Relaxed crystal structures

TaV2W2Si10 (I4/mmm), relaxed in r2SCAN:
{"group": "I4/mmm", "cell": {"a": 3.186, "c": 39.288}, "sites": [["Ta", "2a", 0, 0, 0], ["V", "4e", 0, 0, 0.3986], ["W", "4e", 0, 0, 0.2002], ["Si", "4e", 0, 0, 0.0695], ["Si", "4e", 0, 0, 0.1327], ["Si", "4e", 0, 0, 0.2669], ["Si", "4e", 0, 0, 0.3339], ["Si", "4e", 0, 0, 0.4635]]}

TaV2W2Si10 (P6222), relaxed in r2SCAN:
{"group": "P6_222", "cell": {"a": 4.624, "c": 32.236}, "sites": [["Ta", "3c", 0.5, 0, 0], ["W", "6f", 0.5, 0, 0.1999], ["V", "6f", 0.5, 0, 0.3999], ["Si", "6i", 0.1636, 0.3272, 0], ["Si", "12k", 0.1612, 0.3268, 0.2011], ["Si", "12k", 0.1535, 0.3162, 0.4]]}

W2Mn3Si (P63/mmc), relaxed in r2SCAN:
{"group": "P6_3/mmc", "cell": {"a": 4.759, "c": 7.762}, "sites": [["W", "4f", "1/3", "2/3", 0.0624], ["Mn", "6h", 0.8294, 0.6588, 0.25], ["Si", "2a", 0, 0, 0]]}

W6Fe6C (Fd-3m), relaxed in r2SCAN:
{"group": "Fd-3m", "origin": 2, "cell": {"a": 11.018}, "sites": [["W", "48f", 0.4301, 0.125, 0.125], ["Fe", "16c", 0, 0, 0], ["Fe", "32e", 0.2065, 0.2065, 0.2065], ["C", "8b", 0.375, 0.375, 0.375]]}

VW2MnB4 (Imm2), relaxed in r2SCAN:
{"group": "Imm2", "cell": {"a": 3.061, "b": 3.058, "c": 16.39}, "sites": [["V", "2a", 0, 0, 0.1815], ["Mn", "2b", 0, 0.5, 0.8188], ["W", "2b", 0, 0.5, 0.4249], ["W", "2a", 0, 0, 0.5778], ["B", "2a", 0, 0, 0.0329], ["B", "2b", 0, 0.5, 0.9685], ["B", "2b", 0, 0.5, 0.2832], ["B", "2a", 0, 0, 0.7222]]}
